Relaxed structures from a DFT study of interstitial H in amorphous InGaZnO4 of low density (4.75 g/cm³)

They can include metastable forms and reference structures, such as a clean host or a free molecule. Learned potentials proposed many of the starting structures, and made any amorphous part.

A periodic cell (Ga24HIn24O96Zn24, charge +1), relaxed in r2SCAN:
169
Lattice="13.6523 0 0 0 13.6523 0 0 0 13.6523" pbc="T T T"
In 5.724 2.515 0.004
O 0.574 0.52 0.08
In 10.985 9.647 0.077
Zn 7.859 5.087 0.152
O 6.195 0.54 0.342
O 11.443 7.71 0.502
In 12.722 12.847 0.463
O 9.744 5.085 0.579
O 1.843 6.419 0.565
O 12.585 10.77 0.701
In 2.069 1.781 0.76
O 8.871 9.594 0.779
O 7.569 6.964 1.075
O 6.7 3.935 1.159
Ga 0.65 5.146 1.17
In 5.388 7.705 1.177
Zn 9.391 13.494 1.187
Ga 7.486 10.764 1.313
O 1.84 3.756 1.39
O 4.125 2.023 1.469
O 3.568 8.752 1.454
O 11.253 13.632 1.704
Zn 5 0.159 1.8
Ga 2.07 7.739 1.83
O 0.479 8.609 1.827
O 3.718 12.449 2.104
O 8.328 12.073 2.197
O 6.152 9.87 2.255
Ga 13.631 10.378 2.291
Ga 9.898 4.957 2.373
In 12.322 7.629 2.419
In 4.048 10.45 2.53
O 13.378 5.799 2.626
O 13.569 12.333 2.557
O 8.942 0.999 2.748
Zn 8.44 7.182 2.732
Zn 10.693 1.701 2.835
O 1.704 1.331 2.854
Ga 6.482 4.377 2.891
O 10.816 3.595 3.03
O 10.465 6.652 3.032
O 1.827 10.666 3.015
In 1.894 12.926 3.03
In 3.282 3.272 3.07
O 5.571 7.407 3.249
O 4.712 4.845 3.303
O 8.148 5.215 3.315
O 6.177 0.286 3.356
O 12.254 9.613 3.363
O 2.384 6.793 3.452
Zn 12.038 13.084 3.502
Ga 7.91 13.33 3.478
Zn 6.718 8.967 3.872
O 12.245 1.374 4.012
Ga 4.146 6.522 4.017
In 0.432 2.34 4.259
O 6.839 3.207 4.311
O 1.832 3.898 4.382
O 8.459 8.081 4.358
Ga 5.878 1.657 4.476
In 0.708 5.716 4.471
O 4.067 2.023 4.636
O 3.9 10.021 4.664
Zn 11.237 3.753 4.869
Ga 2.174 10.631 4.861
In 10.365 7.127 5.111
O 2.182 12.494 5.087
O 12.492 7.281 5.156
Zn 12.749 9.41 5.161
O 8.118 12.699 5.182
O 13.091 4.042 5.327
O 11.386 12.727 5.324
In 7.986 4.624 5.445
O 4.068 7.169 5.75
O 6.433 9.385 5.723
O 10.012 5.126 5.812
O 0.979 9.711 5.794
O 0.416 1.13 5.993
Ga 4.668 8.972 6.016
Ga 9.734 12.351 6.021
In 11.963 0.942 6.241
O 5.879 1.032 6.226
Zn 7.604 7.818 6.222
O 10.663 2.522 6.256
Ga 4.143 1.799 6.491
Ga 1.581 13.466 6.542
O 1.004 5.987 6.569
O 7.004 6.003 6.611
O 9.515 7.906 6.806
H 8.702 2.502 6.904
Zn 0.442 4.055 6.936
O 9.527 10.854 7.043
O 8.161 3.289 7.135
O 12.306 9.388 7.052
In 7.348 13.589 7.101
O 9.415 0.162 7.191
In 13.094 7.357 7.244
O 4.913 3.277 7.262
Zn 7.697 10.176 7.313
O 2.849 0.907 7.379
Zn 10.474 4.017 7.438
In 2.702 7.209 7.447
O 3.92 8.983 7.689
O 0.84 12.301 7.717
In 0.655 10.192 7.848
O 6.753 11.806 7.893
Ga 6.534 2.946 8.08
O 7.02 8.557 8.207
O 1.052 8.191 8.272
O 12.221 0.877 8.4
In 11.132 10.519 8.415
O 11.577 6.638 8.514
Ga 9.928 7.527 8.497
O 0.768 3.308 8.596
In 6.792 6.427 8.658
Zn 10.321 0.421 8.822
O 7.026 1.347 8.794
Zn 4.159 4.265 8.752
O 2.966 5.693 8.802
Zn 1.976 1.672 9.013
O 11.315 3.848 9.081
Zn 5.23 8.947 9.177
O 6.234 4.373 9.283
Zn 12.734 2.504 9.43
O 8.802 6.342 9.376
O 13.048 10.738 9.386
In 13.161 12.807 9.427
O 10.115 9.054 9.499
O 10.92 12.305 9.525
Zn 1.446 4.966 9.615
O 3.392 2.775 9.747
Ga 11.721 5.415 9.925
In 6.417 11.79 9.867
O 5.443 7.162 10.031
O 0.915 0.477 10.174
O 13.442 5.402 10.509
O 5.036 10.394 10.454
O 9.736 0.887 10.56
In 7.794 1.356 10.747
O 7.781 10.614 10.939
Ga 9.295 9.677 11.007
Zn 6.262 4.208 11.225
Ga 9 6.316 11.203
O 6.604 13.344 11.192
O 13.246 2.607 11.384
O 10.717 5.753 11.444
Ga 3.132 3.053 11.499
In 10.445 12.791 11.562
O 1.987 4.552 11.773
Ga 0.424 0.991 11.902
Zn 5.668 6.955 11.854
Ga 0.112 4.272 11.951
O 7.448 5.687 11.968
O 9.072 8.045 11.973
Zn 6.065 10.147 12.042
O 10.485 10.662 12.021
O 12.455 13.279 12.003
O 7.172 2.739 12.07
O 2.28 1.717 12.349
O 4.62 3.751 12.321
Ga 7.078 12.995 12.944
O 6.31 8.53 13.005
O 8.927 13.213 13.019
Zn 3.13 5.511 13.097
Zn 11.307 5.911 13.341
O 4.767 6.346 13.4
O 13.022 4.882 13.503
Ga 8.07 8.23 13.496
O 6.5 11.362 13.524

A periodic cell (Ga24HIn24O96Zn24, charge +1), relaxed in HSE06:
169
Lattice="13.6523 0 0 0 13.6523 0 0 0 13.6523" pbc="T T T"
O 0.609 0.491 0.085
In 10.989 9.66 0.074
Zn 7.868 5.084 0.157
O 6.165 0.539 0.319
O 11.444 7.731 0.507
In 12.736 12.856 0.485
O 9.751 5.091 0.591
O 1.812 6.422 0.577
O 12.574 10.783 0.707
In 2.06 1.788 0.774
O 8.871 9.6 0.78
O 7.56 6.969 1.067
O 6.697 3.928 1.155
Ga 0.634 5.14 1.182
In 5.372 7.704 1.156
Zn 9.402 13.482 1.198
Ga 7.485 10.767 1.317
O 1.786 3.734 1.446
O 4.114 2.035 1.468
O 3.561 8.751 1.456
O 11.267 13.633 1.71
Zn 4.994 0.163 1.804
Ga 2.058 7.745 1.832
O 0.471 8.612 1.828
O 3.721 12.435 2.111
O 8.325 12.069 2.206
O 6.146 9.884 2.256
Ga 13.624 10.377 2.289
Ga 9.907 4.954 2.38
In 12.314 7.64 2.421
In 4.045 10.443 2.529
O 13.381 5.823 2.637
O 13.576 12.325 2.568
Zn 8.44 7.16 2.728
O 8.957 0.985 2.759
Zn 10.707 1.705 2.82
O 1.709 1.305 2.857
Ga 6.485 4.361 2.888
O 10.817 3.594 3.034
O 10.466 6.649 3.036
O 1.825 10.661 3.01
In 1.901 12.91 3.023
In 3.293 3.265 3.077
O 5.554 7.406 3.216
O 6.193 0.3 3.348
O 4.718 4.834 3.304
O 8.148 5.199 3.311
O 2.387 6.775 3.436
O 12.254 9.607 3.359
Zn 12.048 13.089 3.514
Ga 7.917 13.327 3.485
Zn 6.708 8.961 3.866
O 12.262 1.378 4.012
Ga 4.147 6.516 4.001
In 0.453 2.318 4.255
O 6.841 3.209 4.318
O 1.852 3.873 4.395
O 8.445 8.061 4.354
Ga 5.888 1.654 4.481
In 0.736 5.682 4.452
O 4.084 2.027 4.642
O 3.889 10.013 4.656
Zn 11.254 3.747 4.872
Ga 2.17 10.63 4.852
In 10.34 7.116 5.113
O 2.193 12.489 5.075
O 12.441 7.308 5.183
Zn 12.733 9.415 5.168
O 8.124 12.711 5.192
O 13.116 4.025 5.302
O 11.378 12.75 5.342
In 7.982 4.624 5.443
O 4.053 7.167 5.729
O 6.417 9.373 5.716
O 10 5.114 5.8
O 0.963 9.74 5.79
O 0.431 1.107 5.977
Ga 4.657 8.964 6.007
Ga 9.732 12.37 6.044
In 11.99 0.947 6.235
O 5.881 1.014 6.221
Zn 7.593 7.816 6.223
O 10.691 2.513 6.261
Ga 4.156 1.787 6.492
O 0.987 6.004 6.533
Ga 1.603 13.455 6.534
O 7.011 5.99 6.619
O 9.507 7.895 6.807
H 8.688 2.488 6.896
Zn 0.47 4.069 6.916
O 8.165 3.28 7.126
O 12.304 9.409 7.071
O 9.538 10.875 7.071
In 7.337 13.586 7.115
O 9.388 0.164 7.217
In 13.08 7.372 7.232
O 4.921 3.257 7.273
Zn 7.697 10.188 7.326
O 2.856 0.904 7.375
Zn 10.448 3.994 7.441
In 2.691 7.202 7.428
O 3.907 8.962 7.674
O 0.872 12.292 7.713
In 0.653 10.188 7.842
O 6.748 11.817 7.914
Ga 6.544 2.955 8.086
O 1.048 8.19 8.236
O 7.009 8.558 8.195
O 12.237 0.873 8.39
In 11.144 10.528 8.438
O 11.584 6.663 8.524
Ga 9.933 7.545 8.498
O 0.757 3.302 8.578
Zn 4.165 4.264 8.749
In 6.803 6.439 8.655
Zn 10.343 0.407 8.825
O 7.025 1.359 8.799
O 2.949 5.679 8.758
Zn 1.977 1.667 9.018
O 11.311 3.868 9.081
Zn 5.206 8.938 9.174
O 6.243 4.381 9.276
Zn 12.727 2.518 9.428
O 8.8 6.37 9.38
O 13.072 10.752 9.379
In 13.192 12.809 9.395
O 10.113 9.071 9.503
O 10.965 12.311 9.546
Zn 1.452 4.938 9.612
O 3.357 2.805 9.759
Ga 11.723 5.43 9.924
In 6.402 11.779 9.877
O 5.446 7.152 10.017
O 0.912 0.465 10.192
O 13.442 5.389 10.509
O 5.023 10.395 10.455
O 9.727 0.867 10.559
In 7.798 1.342 10.741
O 7.76 10.589 10.924
Ga 9.286 9.682 11.013
Zn 6.295 4.183 11.217
Ga 9.001 6.329 11.203
O 6.621 13.331 11.186
O 13.252 2.604 11.39
O 10.716 5.771 11.438
Ga 3.138 3.062 11.518
In 10.461 12.805 11.575
O 1.987 4.563 11.775
Zn 5.695 6.968 11.844
Ga 0.42 0.985 11.916
Ga 0.11 4.269 11.953
O 7.456 5.684 11.965
O 9.058 8.051 11.977
O 10.465 10.669 12.03
O 7.197 2.716 12.068
Zn 6.051 10.156 12.053
O 12.435 13.305 12.064
O 4.654 3.716 12.3
O 2.261 1.749 12.369
Ga 7.084 13.003 12.945
Zn 3.079 5.606 13.043
O 6.31 8.536 13.012
O 8.93 13.213 13.025
Zn 11.307 5.923 13.339
O 4.733 6.378 13.365
O 13.024 4.881 13.502
Ga 8.068 8.239 13.504
O 6.516 11.37 13.524
In 5.733 2.512 13.649

A periodic cell (Ga24HIn24O96Zn24, charge +1), relaxed in r2SCAN:
169
Lattice="13.6523 0 0 0 13.6523 0 0 0 13.6523" pbc="T T T"
O 0.632 0.495 0.028
Zn 7.867 5.089 0.155
In 10.992 9.592 0.184
O 6.162 0.53 0.282
In 12.773 12.795 0.346
O 9.742 5.03 0.614
O 1.736 6.499 0.62
O 11.476 7.677 0.645
O 12.662 10.724 0.625
In 2.08 1.836 0.773
O 8.844 9.577 0.813
O 6.688 3.925 1.124
O 7.545 6.962 1.054
Zn 9.428 13.493 1.104
Ga 0.598 5.166 1.205
In 5.369 7.716 1.17
Ga 7.473 10.775 1.299
O 4.136 2.056 1.462
O 1.761 3.758 1.491
O 3.542 8.75 1.485
O 11.298 13.626 1.58
Zn 4.982 0.169 1.754
Ga 2.047 7.751 1.926
O 0.45 8.586 2.05
O 3.718 12.452 2.077
O 8.365 12.078 2.153
O 6.127 9.914 2.255
Ga 13.597 10.382 2.283
Ga 9.844 4.912 2.419
O 13.576 12.343 2.459
O 8.955 1.019 2.624
In 12.292 7.604 2.636
In 4.028 10.458 2.55
O 13.392 5.777 2.712
Zn 8.383 7.164 2.734
O 1.678 1.292 2.814
Zn 10.704 1.689 2.807
Ga 6.479 4.321 2.865
O 1.814 10.694 3.003
In 1.889 12.905 2.982
In 3.337 3.258 3.099
O 10.733 3.556 3.143
O 10.384 6.604 3.057
O 5.586 7.431 3.234
O 6.175 0.269 3.296
O 4.747 4.838 3.337
O 8.087 5.205 3.322
O 12.122 9.747 3.299
O 2.456 6.714 3.447
Zn 12.03 13.034 3.39
Ga 7.918 13.373 3.379
Zn 6.702 8.996 3.853
O 12.184 1.286 4.044
Ga 4.205 6.528 4.045
In 0.393 2.293 4.146
O 6.831 3.141 4.27
O 1.904 3.751 4.44
O 8.396 8.083 4.363
Ga 5.889 1.588 4.481
In 0.869 5.588 4.489
O 4.088 1.964 4.652
O 3.816 10.066 4.688
Ga 2.084 10.666 4.863
Zn 11.243 3.855 4.95
O 13.139 4.031 5.132
In 10.222 7.06 5.133
O 12.279 7.446 5.061
Zn 12.511 9.579 5.13
O 2.073 12.546 5.075
O 8.165 12.866 5.123
O 11.432 12.558 5.206
In 7.844 4.613 5.47
O 6.377 9.471 5.686
O 0.782 9.847 5.74
O 9.909 5.033 5.814
O 4.079 7.218 5.751
Ga 9.738 12.264 5.848
Ga 4.623 9.018 6.014
O 0.326 1.196 6.061
O 5.907 0.98 6.233
Zn 7.53 7.868 6.226
In 11.857 0.74 6.265
O 0.988 6.266 6.427
Ga 4.19 1.782 6.507
O 11.409 2.734 6.645
O 6.901 6.066 6.599
Ga 1.551 13.505 6.558
Zn 13.496 3.212 6.801
O 9.434 7.851 6.842
O 9.453 10.777 6.826
O 9.727 0.166 7.026
O 12.17 9.454 7.038
In 7.562 0.148 7.093
O 8.1 3.304 7.088
In 13.049 7.443 7.11
Zn 7.58 10.265 7.188
O 2.822 0.956 7.367
O 4.923 3.203 7.388
In 2.599 7.314 7.415
Zn 9.916 3.633 7.457
O 3.863 9.042 7.68
In 0.475 10.273 7.805
O 0.902 12.338 7.796
O 6.952 11.986 7.858
Ga 6.617 3.008 8.122
O 6.955 8.639 8.165
O 0.938 8.322 8.261
H 11.876 3.885 8.353
In 10.903 10.532 8.361
O 0.44 3.107 8.544
O 11.611 6.627 8.486
Ga 9.935 7.474 8.501
O 12.189 0.632 8.558
Zn 4.19 4.411 8.713
O 2.868 5.729 8.685
In 6.776 6.505 8.652
O 7.213 1.418 8.836
Zn 10.269 0.151 8.864
Zn 1.945 1.725 8.948
O 11.241 3.871 9.09
Zn 5.177 9.011 9.164
O 6.207 4.447 9.289
Zn 1.389 4.711 9.259
O 12.777 10.898 9.307
O 8.785 6.32 9.394
O 10.136 8.976 9.528
O 10.05 11.993 9.603
In 13.337 12.806 9.598
Zn 12.629 2.219 9.662
O 2.977 3.165 9.72
In 6.655 11.756 9.825
Ga 11.781 5.525 9.959
O 5.42 7.225 10.03
O 1.079 0.51 10.214
O 13.513 5.279 10.408
O 5.1 10.508 10.384
O 9.959 0.955 10.565
In 7.989 1.341 10.809
Ga 9.366 9.687 11.027
O 7.776 10.486 11.028
O 6.727 13.35 11.131
Zn 6.388 4.188 11.194
Ga 9.021 6.343 11.218
O 13.295 2.588 11.47
Ga 3.123 3.193 11.525
O 10.75 5.761 11.455
In 10.437 12.703 11.554
Zn 5.662 6.945 11.845
O 12.509 13.138 11.825
Ga 0.649 1.063 11.916
Ga 0.143 4.313 11.965
O 7.464 5.712 11.974
O 9.122 8.038 12.019
Zn 6.023 10.146 12.013
O 7.315 2.752 12.081
O 1.982 4.567 12.059
O 10.521 10.614 12.125
O 4.742 3.676 12.178
O 2.413 1.753 12.37
Ga 7.064 12.984 12.902
O 8.915 13.257 12.949
O 6.276 8.537 13.002
Zn 3.047 5.698 13.164
Zn 11.288 5.925 13.427
O 4.752 6.338 13.397
O 12.997 4.901 13.502
Ga 8.044 8.244 13.484
O 6.488 11.366 13.508
In 5.759 2.507 13.595

A periodic cell (Ga24HIn24O96Zn24, charge +1), relaxed in HSE06:
169
Lattice="13.6523 0 0 0 13.6523 0 0 0 13.6523" pbc="T T T"
O 0.649 0.48 0.024
Zn 7.87 5.092 0.16
In 10.992 9.594 0.169
O 6.13 0.532 0.266
In 12.778 12.798 0.339
O 9.744 5.036 0.623
O 1.716 6.5 0.626
O 11.473 7.692 0.645
O 12.639 10.737 0.629
In 2.07 1.835 0.794
O 8.842 9.58 0.814
O 7.537 6.969 1.047
O 6.687 3.918 1.124
Zn 9.44 13.479 1.121
Ga 0.59 5.163 1.216
In 5.353 7.725 1.152
Ga 7.471 10.779 1.301
O 4.12 2.063 1.47
O 1.728 3.741 1.508
O 3.535 8.757 1.488
O 11.317 13.636 1.568
Zn 4.977 0.173 1.767
Ga 2.039 7.755 1.923
O 0.446 8.593 2.034
O 3.716 12.444 2.093
O 8.359 12.075 2.164
O 6.12 9.934 2.259
Ga 13.59 10.382 2.276
Ga 9.855 4.914 2.424
O 13.583 12.334 2.454
O 8.982 0.999 2.649
In 12.291 7.615 2.63
In 4.023 10.456 2.555
O 13.399 5.799 2.722
Zn 8.388 7.149 2.727
O 1.665 1.266 2.817
Zn 10.726 1.701 2.781
Ga 6.487 4.317 2.864
O 1.81 10.689 3.011
In 1.888 12.889 2.984
In 3.351 3.262 3.099
O 10.75 3.563 3.135
O 10.392 6.606 3.058
O 5.572 7.437 3.202
O 6.195 0.292 3.292
O 4.754 4.837 3.331
O 8.095 5.195 3.318
O 12.135 9.734 3.303
O 2.459 6.704 3.429
Zn 12.045 13.047 3.386
Ga 7.927 13.367 3.393
Zn 6.694 8.997 3.85
O 12.2 1.294 4.042
Ga 4.205 6.531 4.026
In 0.408 2.277 4.149
O 6.832 3.154 4.279
O 1.911 3.739 4.421
O 8.385 8.071 4.356
Ga 5.901 1.597 4.484
In 0.886 5.569 4.481
O 4.104 1.975 4.655
O 3.813 10.07 4.686
Zn 11.27 3.857 4.943
Ga 2.085 10.67 4.865
O 13.167 4.012 5.134
In 10.21 7.061 5.128
O 12.246 7.466 5.084
Zn 12.529 9.572 5.139
O 2.071 12.545 5.075
O 8.166 12.857 5.135
O 11.417 12.584 5.21
In 7.851 4.615 5.472
O 4.073 7.221 5.728
O 6.369 9.463 5.685
O 9.913 5.028 5.789
O 0.788 9.869 5.757
Ga 9.737 12.27 5.871
Ga 4.617 9.014 6.008
O 0.324 1.176 6.061
O 5.915 0.97 6.225
Zn 7.521 7.862 6.223
In 11.852 0.742 6.256
O 0.979 6.309 6.384
Ga 4.2 1.765 6.505
O 11.42 2.725 6.644
O 6.905 6.054 6.601
Ga 1.555 13.49 6.566
Zn 13.506 3.169 6.802
O 9.427 7.833 6.837
O 9.465 10.792 6.859
O 9.71 0.171 7.04
In 7.552 0.132 7.099
O 8.105 3.326 7.093
In 13.045 7.454 7.109
O 12.182 9.465 7.058
Zn 7.58 10.268 7.201
O 2.826 0.948 7.362
O 4.927 3.179 7.392
Zn 9.928 3.641 7.444
In 2.591 7.305 7.396
O 3.851 9.022 7.666
In 0.487 10.267 7.82
O 0.923 12.327 7.812
O 6.944 11.989 7.881
Ga 6.622 3.014 8.115
O 0.941 8.316 8.248
O 6.942 8.631 8.155
H 11.887 3.879 8.361
In 10.926 10.527 8.383
O 11.612 6.646 8.492
Ga 9.932 7.485 8.498
O 12.204 0.622 8.566
O 0.451 3.097 8.55
O 2.856 5.708 8.637
In 6.78 6.508 8.646
Zn 4.188 4.395 8.707
O 7.212 1.422 8.823
Zn 10.287 0.141 8.871
Zn 1.967 1.714 8.962
O 11.243 3.887 9.084
Zn 5.156 8.997 9.162
O 6.208 4.446 9.281
Zn 1.392 4.704 9.279
O 12.806 10.897 9.316
O 8.778 6.339 9.392
O 10.123 8.984 9.526
O 10.106 11.99 9.616
In 13.345 12.8 9.607
Zn 12.651 2.216 9.667
O 2.984 3.161 9.741
In 6.597 11.762 9.831
Ga 11.778 5.537 9.957
O 5.423 7.209 10.017
O 1.081 0.497 10.231
O 13.502 5.27 10.415
O 5.073 10.5 10.389
O 9.928 0.937 10.569
In 7.972 1.335 10.788
Ga 9.342 9.694 11.02
O 7.752 10.49 10.989
O 6.725 13.346 11.13
Zn 6.396 4.176 11.188
Ga 9.012 6.353 11.212
O 10.742 5.78 11.445
O 13.309 2.583 11.483
Ga 3.131 3.202 11.542
In 10.427 12.704 11.564
Zn 5.68 6.963 11.838
O 12.483 13.121 11.844
Ga 0.676 1.071 11.927
Ga 0.14 4.311 11.972
O 1.979 4.578 12.042
O 7.467 5.705 11.97
O 9.092 8.045 12.01
Zn 6.019 10.162 12.019
O 7.308 2.729 12.068
O 10.487 10.609 12.13
O 4.753 3.665 12.184
O 2.414 1.774 12.396
Ga 7.065 12.998 12.905
O 6.276 8.549 13.007
O 8.914 13.245 12.964
Zn 3.012 5.758 13.126
Zn 11.287 5.932 13.422
O 4.72 6.38 13.371
O 12.999 4.901 13.505
Ga 8.04 8.253 13.489
O 6.503 11.377 13.506
In 5.764 2.507 13.594

A periodic cell (Ga24HIn24O96Zn24, charge +1), relaxed in r2SCAN:
169
Lattice="13.6523 0 0 0 13.6523 0 0 0 13.6523" pbc="T T T"
Zn 7.846 5.095 0.145
In 11.009 9.566 0.198
O 6.123 0.544 0.258
In 12.805 12.803 0.305
O 9.736 5.059 0.563
O 1.731 6.516 0.635
O 11.507 7.656 0.638
O 12.65 10.745 0.654
In 2.074 1.859 0.815
O 8.843 9.58 0.805
O 6.696 3.923 1.14
O 7.542 6.964 1.064
Zn 9.428 13.37 1.135
Ga 0.595 5.176 1.207
In 5.37 7.731 1.178
Ga 7.47 10.771 1.302
O 11.314 0.024 1.521
O 4.136 2.082 1.477
O 1.761 3.776 1.534
O 3.538 8.769 1.48
Zn 4.974 0.188 1.756
Ga 2.049 7.769 1.936
O 0.451 8.606 2.069
O 3.713 12.472 2.096
O 8.362 12.03 2.235
O 6.12 9.913 2.256
Ga 13.593 10.405 2.302
Zn 10.703 1.786 2.421
Ga 9.834 4.967 2.367
In 4.028 10.474 2.543
O 13.574 12.388 2.461
O 8.99 0.996 2.582
In 12.3 7.609 2.634
O 13.4 5.783 2.726
Zn 8.355 7.179 2.751
O 1.697 1.314 2.866
Ga 6.505 4.329 2.883
O 10.72 3.57 3.034
O 1.801 10.715 3.011
In 1.893 12.921 3.025
In 3.369 3.304 3.106
O 10.388 6.628 3.054
O 5.591 7.447 3.243
O 6.186 0.307 3.281
O 4.775 4.865 3.343
O 8.11 5.213 3.327
O 12.12 9.766 3.314
Zn 12.015 13.081 3.351
Ga 7.922 13.407 3.382
O 2.466 6.747 3.464
O 12.307 1.451 3.716
Zn 6.701 9.017 3.857
Ga 4.216 6.544 4.063
In 0.557 2.352 4.297
O 6.851 3.147 4.288
O 8.399 8.105 4.369
Ga 5.892 1.602 4.493
H 11.797 1.738 4.495
O 1.984 3.849 4.494
In 0.871 5.645 4.513
O 4.091 1.986 4.662
O 3.816 10.031 4.672
Zn 11.245 3.958 4.827
Ga 2.094 10.643 4.867
O 13.136 4.059 5.148
In 10.232 7.089 5.135
O 12.298 7.449 5.064
Zn 12.531 9.55 5.138
O 2.141 12.516 5.101
O 8.183 12.965 5.141
O 11.41 12.738 5.167
In 7.912 4.591 5.494
O 6.376 9.479 5.687
O 9.969 5.046 5.789
O 4.091 7.213 5.775
O 0.777 9.87 5.759
Ga 9.741 12.311 5.84
O 0.269 1.047 5.978
Ga 4.627 9.014 6.022
O 5.896 0.949 6.228
Zn 7.529 7.857 6.222
O 11.352 2.542 6.347
Ga 4.201 1.777 6.521
O 0.982 6.299 6.453
In 11.937 0.568 6.626
O 6.933 6.046 6.6
Ga 1.564 13.465 6.563
O 9.431 7.859 6.844
O 9.479 10.778 6.75
Zn 13.171 3.343 6.909
O 12.158 9.458 7.048
O 9.743 0.096 7.14
In 7.559 0.162 7.12
O 8.197 3.282 7.096
In 13.038 7.447 7.157
Zn 7.598 10.265 7.15
O 2.802 0.962 7.347
O 4.963 3.193 7.383
In 2.597 7.331 7.448
Zn 10.07 3.574 7.495
O 3.863 9.055 7.686
In 0.433 10.299 7.826
O 0.801 12.377 7.807
O 6.994 11.976 7.863
Ga 6.677 3.046 8.103
O 6.957 8.649 8.154
O 0.934 8.358 8.282
O 11.593 6.579 8.448
In 10.854 10.52 8.358
O 0.438 3.047 8.476
Ga 9.939 7.432 8.495
O 12.143 0.611 8.729
Zn 4.184 4.388 8.689
O 2.858 5.705 8.668
In 6.775 6.515 8.652
O 7.213 1.438 8.838
Zn 1.902 1.707 8.937
Zn 10.186 0.1 8.99
O 11.199 3.739 9.037
Zn 1.357 4.676 9.186
Zn 5.186 9.026 9.165
O 6.215 4.457 9.276
O 12.712 10.928 9.309
O 8.768 6.315 9.395
O 10.125 8.945 9.51
Zn 12.508 2.395 9.643
O 9.914 11.912 9.638
O 2.956 3.152 9.709
Ga 11.718 5.321 9.825
In 6.781 11.694 9.836
In 13.322 12.795 9.756
O 5.413 7.234 10.027
O 1.159 0.448 10.259
O 13.48 5.238 10.33
O 5.149 10.521 10.377
O 9.901 0.881 10.681
In 7.942 1.35 10.815
Ga 9.384 9.611 11.038
O 7.8 10.426 11.115
O 6.747 13.312 11.126
Zn 6.396 4.202 11.179
Ga 9.048 6.289 11.214
O 13.351 2.612 11.438
O 10.774 5.709 11.397
Ga 3.136 3.258 11.507
In 10.365 12.602 11.598
Zn 5.668 6.953 11.842
O 12.432 13.032 11.835
Ga 0.773 1.162 11.898
Ga 0.147 4.362 11.923
O 1.985 4.62 12.045
O 7.461 5.713 11.966
O 9.152 7.978 12.042
Zn 6.002 10.149 12.035
O 7.3 2.762 12.093
O 10.56 10.529 12.114
O 4.753 3.725 12.168
O 2.482 1.821 12.413
Ga 7.021 12.97 12.91
O 6.282 8.536 13.01
O 8.879 13.109 13.017
Zn 3.039 5.748 13.154
Zn 11.3 5.93 13.353
O 4.75 6.359 13.401
O 13.014 4.91 13.486
Ga 8.051 8.234 13.48
O 6.434 11.367 13.547
O 0.642 0.536 13.642
In 5.736 2.533 13.594
